Relaxed structures from a DFT study of interstitial H in amorphous In-Ga-Zn oxide (In:Ga:Zn = 2:1:1)

They can include metastable forms and reference structures, such as a clean host or a free molecule. Learned potentials proposed many of the starting structures, and made any amorphous part.

A periodic cell (Ga18HIn36O99Zn18, charge +1), relaxed in r2SCAN:
172
Lattice="12.996 0 0 0 12.996 0 0 0 12.996" pbc="T T T"
O 3.09 6.284 0.023
O 10.333 2.302 0.058
O 5.378 2.38 0.095
Zn 4.107 11.552 0.084
O 5.349 8.376 0.202
O 3.056 0.877 0.275
In 10.414 6.316 0.316
O 0.476 11.094 0.415
O 8.371 12.662 0.409
In 7.405 8.577 0.501
O 10.999 12.629 0.481
O 5.511 12.71 0.758
In 12.084 3.537 0.949
O 9.245 7.885 1.019
In 4.916 6.557 1.107
Ga 9.592 0.904 1.167
Zn 8.642 3.868 1.247
O 7.955 2.06 1.339
Zn 5.89 3.805 1.398
Zn 2.554 4.319 1.386
O 0.68 4.997 1.452
Ga 2.674 8.816 1.488
O 1.187 7.849 1.74
Zn 7.04 11.938 1.72
O 10.385 4.622 1.755
In 4.352 1.183 1.885
O 11.599 7.067 1.923
O 7.098 10.086 1.939
O 3.512 10.514 1.89
In 12.301 11.557 2.017
O 0.888 0.094 2.149
O 6.57 7.407 2.285
O 4.22 5.045 2.376
O 10.538 10.585 2.416
O 3.902 7.91 2.545
O 2.782 2.768 2.599
O 7.348 4.523 2.572
O 12.14 2.37 2.732
In 10.31 8.475 2.655
In 5.417 9.311 2.782
O 9.628 0.803 3.024
O 5.563 2.452 2.996
In 0.253 6.477 3.08
In 2.308 11.693 3.12
In 1.083 1.871 3.382
Ga 7.286 6.152 3.384
O 6.806 12.779 3.449
In 7.532 1.776 3.45
Ga 10.237 5.051 3.548
O 3.434 0.327 3.691
O 0.566 10.79 3.703
Zn 4.215 3.581 3.77
Ga 10.771 1.966 3.874
O 9.071 6.459 3.858
Zn 3.748 6.422 3.957
H 0.296 9.113 4.002
Zn 9.789 11.053 4.135
O 9.667 3.432 4.266
O 11.829 5.435 4.335
O 1.843 6.127 4.398
O 12.976 8.283 4.456
O 9.882 9.038 4.593
O 5.793 10.067 4.693
Ga 6.715 11.701 4.923
O 0.833 3.181 5.044
O 6.425 6.563 5.001
O 1.029 0.609 5.253
O 4.163 4.691 5.313
O 3.688 7.825 5.341
Ga 2.925 0.484 5.507
O 7.467 2.222 5.481
Zn 8.939 7.529 5.513
O 11.344 11.327 5.473
O 8.49 11.531 5.473
O 11.015 1.381 5.596
In 0.419 11.634 5.745
In 2.035 4.6 5.848
O 2.709 11.624 5.773
In 11.561 9.154 5.896
In 1.701 7.781 5.96
In 5.55 8.378 5.987
Zn 12.82 2.063 6.244
Ga 11.762 5.574 6.169
O 5.687 12.51 6.242
In 9.229 3.123 6.383
O 10.714 7.113 6.419
Zn 10.324 12.787 6.435
In 6.033 5.077 6.458
O 7.721 8.691 6.614
O 0.633 9.576 6.647
O 3.746 1.559 6.733
In 5.91 1.601 6.689
O 0.433 6.103 6.721
O 11.102 4.107 7.025
O 8.087 4.816 6.967
Zn 8.809 10.404 7.071
In 4.203 11.424 7.275
O 4.588 9.39 7.617
O 10.538 9.561 7.742
O 5.49 3.523 7.76
O 2.221 4.382 7.871
O 5.94 6.842 7.858
O 2.266 7.479 8.044
O 12.759 11.977 7.978
O 9.479 12.106 8.049
O 12.77 1.946 8.129
O 9.768 2.13 8.149
Zn 10.583 7.656 8.265
Ga 7.371 7.965 8.277
O 7.038 1.389 8.448
In 1.13 10.382 8.505
O 2.471 12.129 8.598
In 3.578 3.085 8.657
Ga 11.349 3.076 8.706
Zn 8.548 5.214 8.773
In 1.026 5.916 8.784
Ga 3.594 8.42 8.844
O 8.866 7.18 9.043
In 0.935 0.556 9.12
O 5.181 11.662 9.14
In 11.068 11.15 9.172
In 8.826 0.731 9.414
O 12.087 7.092 9.406
O 7.619 9.365 9.428
Zn 5.764 0.396 9.529
O 12.59 4.409 9.54
Zn 6.604 3.06 9.572
Zn 5.375 5.995 9.555
O 2.586 9.656 9.83
O 9.946 4.568 9.905
O 6.996 4.942 10.046
O 12.762 10.011 10.049
O 4.9 2.002 10.082
O 2.119 2.173 10.081
O 4.107 4.69 10.104
Zn 3.531 11.434 10.212
O 4.487 7.642 10.277
O 11.068 2.411 10.505
Ga 11.362 5.622 10.484
In 6.661 10.772 10.565
Ga 8.829 8.391 10.741
O 10.301 9.664 10.711
O 10.216 12.542 10.666
Ga 11.786 8.458 10.768
O 7.199 12.766 10.792
O 1.44 5.715 10.909
O 8.097 2.266 10.98
O 0.218 12.928 10.984
In 0.739 3.52 11.11
O 10.412 7.154 11.349
Ga 9.612 3.29 11.36
Ga 3.173 5.304 11.498
O 4.907 10.464 11.561
O 7.586 7.351 11.668
In 11.552 0.89 11.779
In 3.718 2.153 11.779
Ga 7.347 5.538 11.784
Ga 4.309 8.725 11.764
In 1.17 10.044 11.762
O 2.57 11.702 11.84
O 8.085 9.974 12.011
O 12.991 8.28 12.1
O 11.967 5.104 12.252
In 9.622 11.327 12.306
O 2.56 3.749 12.413
In 6.958 1.088 12.537
O 8.898 4.731 12.473
O 2.705 8.911 12.637
O 0.151 2.186 12.669
In 1.226 0.056 12.896
O 5.971 5.186 12.918
In 0.9 6.645 12.964

A periodic cell (Ga18HIn36O99Zn18, charge +1), relaxed in HSE06:
172
Lattice="12.996 0 0 0 12.996 0 0 0 12.996" pbc="T T T"
O 10.308 2.331 0.023
O 5.37 2.362 0.08
Zn 4.12 11.478 0.085
O 3.017 0.923 0.238
O 5.357 8.323 0.187
In 10.399 6.344 0.342
O 0.429 11.112 0.365
O 8.343 12.687 0.436
In 7.402 8.575 0.506
O 10.965 12.673 0.471
O 5.472 12.707 0.744
In 12.071 3.579 0.935
In 4.909 6.534 1.116
O 9.243 7.91 1.059
Ga 9.57 0.943 1.162
O 7.934 2.083 1.334
Zn 8.632 3.895 1.277
Zn 5.888 3.784 1.396
Zn 2.542 4.29 1.393
O 0.682 5.004 1.46
Ga 2.685 8.78 1.48
O 1.189 7.834 1.731
Zn 6.993 11.942 1.726
In 4.321 1.18 1.848
O 10.378 4.647 1.776
O 7.028 10.086 1.899
O 3.494 10.482 1.875
O 11.594 7.087 1.95
In 12.296 11.596 1.978
O 0.878 0.107 2.1
O 6.566 7.395 2.291
O 4.192 5.029 2.366
O 10.567 10.637 2.445
O 3.907 7.889 2.547
O 2.771 2.73 2.601
O 7.326 4.527 2.589
In 10.357 8.546 2.634
O 12.145 2.394 2.697
In 5.42 9.268 2.802
O 9.609 0.88 3.015
O 5.543 2.423 2.968
In 2.29 11.703 3.028
In 0.261 6.495 3.093
In 7.501 1.747 3.44
In 1.061 1.874 3.369
Ga 7.265 6.149 3.411
O 6.813 12.759 3.466
O 3.481 0.246 3.641
Ga 10.242 5.083 3.568
O 0.582 10.813 3.669
Zn 4.215 3.566 3.76
Ga 10.793 1.991 3.87
O 9.033 6.434 3.922
Zn 3.752 6.416 3.988
H 0.334 9.131 4.016
Zn 9.847 11.083 4.197
O 9.725 3.459 4.315
O 11.834 5.47 4.347
O 1.835 6.134 4.418
O 0.026 8.31 4.477
O 9.955 9.046 4.579
O 5.786 10.032 4.691
Ga 6.706 11.666 4.929
O 0.869 3.18 5.03
O 6.33 6.539 4.989
O 1.101 0.59 5.193
O 4.142 4.668 5.314
O 3.675 7.834 5.361
Ga 2.991 0.448 5.454
O 11.191 1.325 5.513
O 7.438 2.262 5.451
Zn 8.986 7.579 5.513
O 11.4 11.331 5.518
O 8.462 11.472 5.459
In 0.48 11.624 5.702
In 2.035 4.602 5.849
O 2.73 11.624 5.827
In 11.599 9.171 5.916
In 1.706 7.777 5.985
In 5.535 8.373 6.005
Zn 12.904 2.038 6.228
Ga 11.76 5.59 6.181
O 5.702 12.486 6.26
In 9.177 3.194 6.368
O 10.75 7.146 6.431
In 6.002 5.08 6.467
O 7.723 8.682 6.609
Zn 10.538 12.874 6.578
O 3.796 1.544 6.668
In 5.94 1.583 6.694
O 0.435 6.089 6.738
O 0.658 9.592 6.667
O 8.039 4.823 7.008
O 11.049 4.169 7.066
Zn 8.854 10.445 7.055
In 4.213 11.427 7.308
O 4.577 9.39 7.629
O 10.55 9.567 7.741
O 5.482 3.515 7.755
O 2.2 4.352 7.868
O 5.942 6.849 7.857
O 9.813 2.055 7.976
O 12.736 12.002 8.006
O 12.784 1.949 8.116
O 2.265 7.436 8.052
O 9.54 12.133 8.065
Zn 10.59 7.666 8.278
Ga 7.377 7.973 8.269
O 7.086 1.403 8.447
In 1.111 10.424 8.517
In 3.589 3.094 8.649
O 2.454 12.143 8.627
Ga 11.331 3.047 8.668
Zn 8.538 5.235 8.808
In 1.006 5.883 8.785
Ga 3.567 8.417 8.84
O 8.867 7.19 9.044
In 0.936 0.567 9.118
In 11.063 11.123 9.204
O 5.177 11.68 9.164
In 8.908 0.791 9.412
O 12.077 7.052 9.429
Zn 5.837 0.398 9.531
O 7.587 9.342 9.458
Zn 6.579 3.066 9.586
O 12.546 4.341 9.595
Zn 5.369 6.002 9.551
O 2.563 9.657 9.81
O 9.922 4.557 9.953
O 4.893 1.982 10.061
O 2.139 2.177 10.061
O 4.105 4.685 10.098
O 6.982 4.958 10.066
O 12.767 10.005 10.065
Zn 3.525 11.415 10.219
O 4.45 7.626 10.271
O 10.807 2.239 10.374
Ga 11.346 5.602 10.52
In 6.662 10.771 10.573
Ga 8.828 8.386 10.743
O 10.302 9.624 10.679
O 10.22 12.507 10.683
Ga 11.785 8.436 10.778
O 7.228 12.747 10.812
O 1.436 5.673 10.891
O 0.215 0.005 10.987
O 8.02 2.276 10.988
In 0.809 3.518 11.092
Ga 9.541 3.281 11.374
O 10.408 7.149 11.372
Ga 3.18 5.311 11.49
O 4.916 10.424 11.553
O 7.606 7.351 11.696
In 11.53 0.921 11.765
In 3.736 2.161 11.757
Ga 7.335 5.544 11.804
Ga 4.312 8.691 11.764
In 1.173 10.018 11.767
O 2.57 11.675 11.853
O 8.102 9.979 12.021
O 0.017 8.253 12.087
O 11.952 5.154 12.296
In 9.567 11.381 12.309
O 2.59 3.753 12.408
In 6.942 1.083 12.537
O 8.875 4.739 12.496
O 0.086 2.259 12.606
O 2.717 8.92 12.637
In 1.234 0.041 12.853
O 5.958 5.177 12.927
O 3.085 6.309 12.99
In 0.893 6.623 12.971

A periodic cell (Ga18In36O99Zn18), relaxed in r2SCAN:
171
Lattice="12.996 0 0 0 12.996 0 0 0 12.996" pbc="T T T"
O 3.329 1.064 0.076
O 10.397 2.283 0.15
O 2.987 6.265 0.135
O 5.312 8.431 0.112
Zn 4.178 11.671 0.147
O 11.004 12.533 0.275
In 10.479 6.467 0.405
In 7.348 8.598 0.505
O 8.399 12.623 0.452
O 5.579 12.841 0.84
In 12.082 3.549 0.969
In 4.828 6.7 1.12
Ga 9.759 0.737 1.198
Zn 8.754 3.774 1.199
O 9.003 7.642 1.222
O 1.076 10.409 1.207
Zn 5.919 3.908 1.35
Zn 2.528 4.431 1.38
Ga 2.546 9.056 1.44
O 8.187 1.967 1.544
O 0.614 5.038 1.499
O 10.426 4.713 1.746
O 3.701 10.668 1.847
Zn 7.076 12.024 1.829
O 1.1 0.392 1.876
In 4.277 1.211 1.942
O 1.151 7.829 1.873
O 7.09 10.141 1.931
O 11.541 7.341 2.095
O 4.199 5.204 2.446
O 6.461 7.472 2.354
O 7.398 4.5 2.54
O 3.794 8.102 2.475
O 2.789 2.865 2.563
In 12.764 9.409 2.586
O 10.804 10.142 2.568
In 2.079 11.778 2.714
O 12.168 2.449 2.805
In 5.333 9.486 2.773
O 5.502 2.573 2.899
O 10.04 0.373 3.012
In 9.832 8.312 2.957
In 0.147 6.358 3.182
Ga 7.21 6.143 3.345
In 1.132 1.898 3.402
In 7.444 2.043 3.501
O 6.861 12.968 3.518
Ga 10.147 4.899 3.556
O 3.31 0.314 3.673
Zn 4.174 3.692 3.758
Zn 3.644 6.58 3.848
Zn 10.217 11.508 3.785
Ga 10.828 1.805 3.865
O 9.01 6.322 3.92
O 0.917 10.656 3.924
O 9.565 3.216 4.144
O 11.731 5.275 4.363
O 1.833 6.094 4.405
O 12.879 8.147 4.485
O 5.882 10.136 4.691
O 9.652 8.821 4.925
Ga 6.821 11.781 4.922
O 6.404 6.513 4.996
O 0.912 3.151 5.119
O 8.655 11.57 5.249
O 0.993 0.569 5.25
O 3.663 7.885 5.287
O 4.173 4.607 5.401
O 11.423 11.275 5.395
Ga 2.896 0.441 5.511
O 7.341 2.478 5.535
O 10.948 1.372 5.642
Zn 8.84 7.036 5.809
In 11.566 9.068 5.834
In 0.503 11.55 5.782
In 2.079 4.622 5.907
In 1.636 7.853 5.872
In 5.55 8.386 5.902
O 2.745 11.674 6.058
Ga 11.792 5.531 6.192
Zn 12.803 2.031 6.259
O 5.791 12.51 6.292
Zn 10.248 12.659 6.297
In 9.252 3.141 6.373
Zn 8.897 10.032 6.4
In 6.036 5.051 6.459
O 10.708 6.973 6.555
O 7.604 8.531 6.636
O 3.738 1.559 6.735
In 5.883 1.604 6.723
O 0.456 6.078 6.717
O 0.595 9.543 6.76
O 8.217 5.043 6.856
O 11.172 4.01 6.965
In 4.303 11.406 7.364
O 4.719 9.347 7.633
O 10.493 9.569 7.629
O 5.538 3.544 7.809
O 2.297 4.47 7.945
O 5.885 6.741 7.926
O 2.288 7.514 7.972
O 12.766 11.945 8.028
O 9.495 12.229 7.976
O 12.722 1.947 8.163
O 9.657 2.362 8.254
Zn 10.564 7.731 8.313
Ga 7.232 7.973 8.34
O 7.051 1.36 8.441
In 3.576 3.041 8.618
In 1.142 10.384 8.618
Ga 11.353 3.143 8.721
Zn 8.551 5.28 8.764
In 1.036 6.014 8.773
Ga 3.638 8.392 8.805
O 2.432 12.169 8.804
O 8.82 7.24 9.047
In 10.983 11.167 9.024
In 0.906 0.572 9.156
O 5.146 11.669 9.237
In 8.861 0.737 9.341
O 12.593 4.515 9.537
O 12.087 7.211 9.485
Zn 5.81 0.381 9.572
Zn 6.667 3.03 9.572
Zn 5.354 5.889 9.593
O 7.419 9.274 9.573
O 2.697 9.649 9.818
O 9.972 4.684 9.911
O 4.929 2.002 9.998
O 2.111 2.219 10.044
O 7.037 4.914 10.074
O 12.813 10.095 10.239
O 4.142 4.582 10.289
O 4.388 7.542 10.313
Zn 3.433 11.478 10.351
O 11.121 2.519 10.545
Ga 11.37 5.732 10.533
O 10.251 9.704 10.564
In 6.607 10.778 10.647
O 10.239 12.588 10.558
Ga 8.777 8.393 10.739
Ga 11.76 8.57 10.835
O 7.221 12.743 10.844
O 1.442 5.866 10.899
O 8.169 2.227 10.96
In 0.795 3.588 11.032
O 0.263 0.004 11.083
Ga 9.604 3.353 11.292
O 10.368 7.262 11.42
Ga 3.141 5.442 11.515
O 4.809 10.539 11.617
In 3.986 2.514 11.741
O 7.586 7.338 11.716
Ga 4.201 8.772 11.707
In 11.525 0.915 11.759
Ga 7.334 5.539 11.829
O 8.119 9.955 12.032
In 1.052 10.165 12.035
O 2.45 11.739 12.078
In 9.623 11.362 12.186
O 11.996 5.295 12.3
O 12.791 8.416 12.341
O 2.532 3.833 12.403
O 8.882 4.689 12.471
In 7.074 1.069 12.587
O 0.159 2.334 12.606
O 2.588 8.809 12.575
In 1.383 0.508 12.81
O 5.697 2.564 12.941
O 5.899 5.318 12.939
In 0.852 6.724 12.994

A periodic cell (Ga18In36O99Zn18), relaxed in HSE06:
171
Lattice="12.996 0 0 0 12.996 0 0 0 12.996" pbc="T T T"
In 0.853 6.725 0.014
O 3.312 1.128 0.09
O 2.989 6.346 0.078
O 5.324 8.405 0.083
Zn 4.157 11.666 0.142
O 10.455 2.217 0.31
O 10.97 12.488 0.252
In 10.515 6.506 0.412
O 8.383 12.619 0.446
In 7.353 8.587 0.497
O 5.533 12.866 0.847
In 12.094 3.539 1.018
In 4.826 6.689 1.109
Ga 9.763 0.684 1.232
Zn 8.841 3.697 1.161
O 9.037 7.684 1.216
O 1.069 10.408 1.238
Zn 6.004 3.857 1.283
Zn 2.513 4.409 1.398
Ga 2.546 9.065 1.429
O 0.614 5.051 1.513
O 8.168 1.937 1.556
O 10.441 4.731 1.733
Zn 7.036 12.03 1.809
O 1.133 0.405 1.889
O 1.162 7.834 1.89
O 7.051 10.144 1.885
O 3.69 10.677 1.853
In 4.226 1.206 1.97
O 11.558 7.335 2.115
O 6.465 7.452 2.329
O 4.113 5.245 2.439
O 3.808 8.121 2.443
O 7.426 4.489 2.508
O 2.778 2.85 2.6
In 12.795 9.408 2.63
O 10.847 10.121 2.601
In 5.329 9.493 2.75
In 2.078 11.78 2.719
O 5.496 2.58 2.84
O 12.201 2.457 2.857
O 10.071 0.355 3.034
In 9.863 8.305 2.96
In 0.151 6.364 3.199
Ga 7.212 6.123 3.321
In 1.142 1.883 3.45
In 7.415 2.03 3.486
Ga 10.148 4.903 3.545
O 6.866 12.956 3.513
O 3.311 0.29 3.703
Zn 4.201 3.729 3.724
Zn 3.581 6.634 3.809
Zn 10.253 11.495 3.798
Ga 10.834 1.807 3.875
O 9.003 6.318 3.909
O 0.945 10.667 3.946
O 9.588 3.224 4.149
O 11.723 5.297 4.365
O 1.816 6.091 4.434
O 12.9 8.155 4.515
O 5.891 10.119 4.664
O 9.691 8.795 4.922
Ga 6.843 11.764 4.903
O 6.372 6.481 4.963
O 0.937 3.122 5.162
O 8.668 11.54 5.235
O 1.015 0.541 5.29
O 3.647 7.914 5.27
O 4.179 4.559 5.414
O 11.451 11.262 5.411
O 7.362 2.428 5.517
Ga 2.911 0.415 5.55
O 10.954 1.365 5.646
Zn 8.866 7.019 5.802
In 5.558 8.352 5.844
In 0.523 11.531 5.802
In 2.098 4.607 5.903
In 1.639 7.844 5.908
In 11.584 9.068 5.854
O 2.772 11.665 6.14
Ga 11.796 5.526 6.196
Zn 12.795 2.022 6.289
O 5.826 12.488 6.278
Zn 10.267 12.645 6.298
In 9.252 3.148 6.365
Zn 8.903 9.997 6.371
In 6.02 5.05 6.458
O 10.718 6.965 6.575
O 7.598 8.506 6.605
O 3.775 1.542 6.738
In 5.899 1.59 6.716
O 0.456 6.064 6.733
O 8.202 5.029 6.825
O 0.61 9.547 6.795
O 11.171 4.004 6.959
In 4.396 11.333 7.322
O 4.786 9.291 7.607
O 10.49 9.573 7.621
O 5.543 3.534 7.801
O 2.295 4.434 7.933
O 5.909 6.715 7.926
O 2.332 7.447 7.954
O 9.487 12.249 7.972
O 12.713 11.943 8.062
O 12.69 1.945 8.197
O 9.636 2.398 8.26
Zn 10.568 7.742 8.326
Ga 7.207 8.001 8.318
O 7.034 1.333 8.434
In 3.574 3.025 8.611
In 1.119 10.438 8.65
Ga 11.343 3.163 8.731
Zn 8.517 5.33 8.729
In 1.053 5.979 8.765
Ga 3.649 8.38 8.773
O 2.342 12.22 8.885
O 8.802 7.276 9.031
In 10.946 11.177 9.02
In 0.857 0.603 9.221
O 5.116 11.659 9.217
In 8.856 0.751 9.314
O 12.093 7.23 9.5
Zn 5.795 0.367 9.568
Zn 6.628 3.018 9.566
O 12.584 4.512 9.558
Zn 5.359 5.888 9.594
O 7.394 9.279 9.571
O 2.719 9.661 9.727
O 9.98 4.748 9.845
O 4.892 1.984 9.981
O 2.098 2.257 10.063
O 7.049 4.907 10.076
O 4.146 4.583 10.286
O 4.386 7.554 10.297
O 12.841 10.107 10.298
Zn 3.402 11.475 10.344
Ga 11.386 5.757 10.541
O 10.259 9.711 10.541
O 11.049 2.55 10.579
In 6.578 10.767 10.645
O 10.208 12.612 10.552
Ga 8.772 8.4 10.728
Ga 11.773 8.584 10.85
O 8.147 2.208 10.91
O 1.448 5.828 10.877
O 7.177 12.723 10.857
O 0.212 0.08 11.143
Ga 9.507 3.427 11.131
In 0.815 3.623 11.053
O 10.366 7.283 11.425
Ga 3.15 5.452 11.508
O 4.788 10.538 11.608
In 3.991 2.53 11.732
O 7.608 7.328 11.723
Ga 4.195 8.764 11.703
In 11.466 0.956 11.8
Ga 7.33 5.537 11.832
O 8.118 9.947 12.011
In 1.023 10.197 12.087
O 2.42 11.773 12.095
In 9.593 11.372 12.153
O 12.01 5.354 12.308
O 2.574 3.863 12.43
O 8.866 4.637 12.432
O 12.797 8.406 12.36
In 7.067 1.042 12.577
O 0.162 2.395 12.616
O 2.588 8.876 12.565
In 1.377 0.559 12.823
O 5.753 2.576 12.834
O 5.898 5.316 12.94

A periodic cell (Ga18HIn36O99Zn18, charge +1), relaxed in r2SCAN:
172
Lattice="12.996 0 0 0 12.996 0 0 0 12.996" pbc="T T T"
O 5.244 8.484 0.036
O 3.394 1.006 0.079
O 3.002 6.354 0.069
Zn 4.113 11.77 0.14
O 10.673 1.901 0.398
In 10.609 6.581 0.398
In 7.309 8.571 0.466
O 8.649 12.591 0.466
O 5.668 12.841 0.837
H 11.458 11.068 0.895
In 12.13 3.542 1.018
In 4.816 6.747 1.072
O 9.066 7.733 1.143
Zn 8.695 3.884 1.167
Zn 5.865 3.927 1.338
Ga 9.613 0.846 1.423
Zn 2.528 4.448 1.362
Ga 2.521 9.113 1.41
O 1.049 10.424 1.36
O 8.159 2.034 1.525
O 0.629 5.064 1.486
O 10.426 4.712 1.686
O 3.688 10.751 1.836
Zn 7.149 12.009 1.811
O 1.086 0.417 1.9
O 1.17 7.828 1.899
O 7.131 10.136 1.903
In 4.312 1.205 1.967
O 11.547 7.362 2.172
O 6.475 7.481 2.279
O 4.176 5.246 2.411
O 3.802 8.17 2.421
O 2.801 2.869 2.537
O 7.376 4.508 2.524
O 10.879 10.223 2.538
In 12.812 9.374 2.737
In 5.321 9.573 2.706
In 2.062 11.807 2.781
O 12.223 2.514 2.894
O 5.493 2.606 2.907
In 9.821 8.383 2.913
O 10.132 0.357 3.096
In 0.171 6.334 3.187
Ga 7.2 6.167 3.312
O 6.97 0.02 3.482
In 1.18 1.905 3.454
In 7.43 2.146 3.525
Ga 10.149 4.918 3.514
O 3.299 0.353 3.717
Zn 4.14 3.738 3.739
Zn 3.6 6.66 3.772
Ga 10.882 1.844 3.925
O 9.002 6.344 3.872
Zn 10.24 11.473 3.868
O 0.965 10.659 4.036
O 9.559 3.221 4.109
O 11.723 5.271 4.351
O 1.854 6.09 4.411
O 12.903 8.125 4.539
O 5.904 10.183 4.63
O 6.351 6.509 4.933
O 9.707 8.857 4.883
Ga 6.859 11.82 4.889
O 0.948 3.146 5.169
O 3.656 7.956 5.219
O 1.007 0.566 5.321
O 8.678 11.581 5.276
O 4.181 4.56 5.421
O 11.443 11.279 5.451
Ga 2.907 0.436 5.578
O 7.339 2.516 5.562
O 10.934 1.412 5.702
Zn 8.86 7.019 5.779
In 5.568 8.396 5.787
In 2.104 4.639 5.931
In 1.661 7.869 5.887
In 11.591 9.058 5.884
In 0.52 11.554 5.88
O 2.782 11.674 6.144
Ga 11.795 5.536 6.181
Zn 12.825 2.055 6.315
O 5.81 12.521 6.252
Zn 10.278 12.671 6.341
In 9.265 3.147 6.384
In 6.03 5.042 6.425
Zn 8.903 10.006 6.373
O 10.708 6.978 6.55
O 7.609 8.508 6.563
In 5.884 1.605 6.733
O 0.456 6.083 6.713
O 3.749 1.56 6.787
O 8.218 5.074 6.773
O 0.603 9.524 6.831
O 11.182 4.01 6.957
In 4.398 11.337 7.345
O 4.847 9.279 7.609
O 10.468 9.57 7.626
O 5.547 3.545 7.812
O 5.883 6.71 7.912
O 2.368 7.446 7.92
O 2.274 4.44 7.967
O 9.546 12.263 8.036
O 12.773 11.943 8.057
O 12.672 1.944 8.218
O 9.624 2.411 8.306
Zn 10.54 7.728 8.316
Ga 7.154 8.033 8.277
O 7.042 1.317 8.443
In 3.57 3.018 8.62
Ga 11.342 3.188 8.736
Zn 8.489 5.357 8.673
In 1.159 10.379 8.693
In 1.042 6.024 8.758
Ga 3.707 8.333 8.759
O 2.377 12.19 8.9
O 8.759 7.287 8.988
In 11.008 11.15 9.032
In 0.889 0.598 9.203
O 5.123 11.653 9.237
In 8.851 0.734 9.365
Zn 6.624 3.013 9.535
O 12.59 4.527 9.548
O 12.09 7.231 9.474
Zn 5.8 0.354 9.585
Zn 5.362 5.859 9.559
O 7.339 9.281 9.556
O 2.8 9.621 9.741
O 9.971 4.775 9.764
O 4.919 1.975 10
O 7.065 4.883 10.045
O 2.112 2.233 10.084
O 4.172 4.556 10.28
O 4.322 7.482 10.346
O 12.765 10.098 10.259
Zn 3.352 11.48 10.403
Ga 11.376 5.751 10.524
O 10.187 9.677 10.496
O 11.025 2.618 10.615
Ga 8.71 8.366 10.678
In 6.515 10.75 10.678
O 10.243 12.622 10.663
Ga 11.717 8.565 10.829
O 8.129 2.2 10.931
O 1.473 5.875 10.873
O 7.205 12.707 10.884
Ga 9.439 3.483 11.028
In 0.853 3.671 11.044
O 0.207 0.056 11.132
O 10.317 7.247 11.372
Ga 3.202 5.505 11.469
O 4.696 10.595 11.637
In 11.504 0.981 11.739
O 7.544 7.319 11.691
Ga 4.024 8.816 11.676
In 4.017 2.529 11.752
Ga 7.293 5.53 11.803
O 8.043 9.934 12
In 9.642 11.208 12.103
O 2.3 11.744 12.137
In 0.684 10.363 12.245
O 12.016 5.346 12.285
O 2.607 3.883 12.415
O 8.839 4.626 12.392
O 12.635 8.411 12.415
O 2.397 8.894 12.545
In 7.094 1.036 12.578
O 0.202 2.413 12.593
In 1.397 0.591 12.832
O 5.729 2.555 12.946
O 5.869 5.319 12.922
In 0.907 6.826 12.96
O 11.572 11.341 12.953
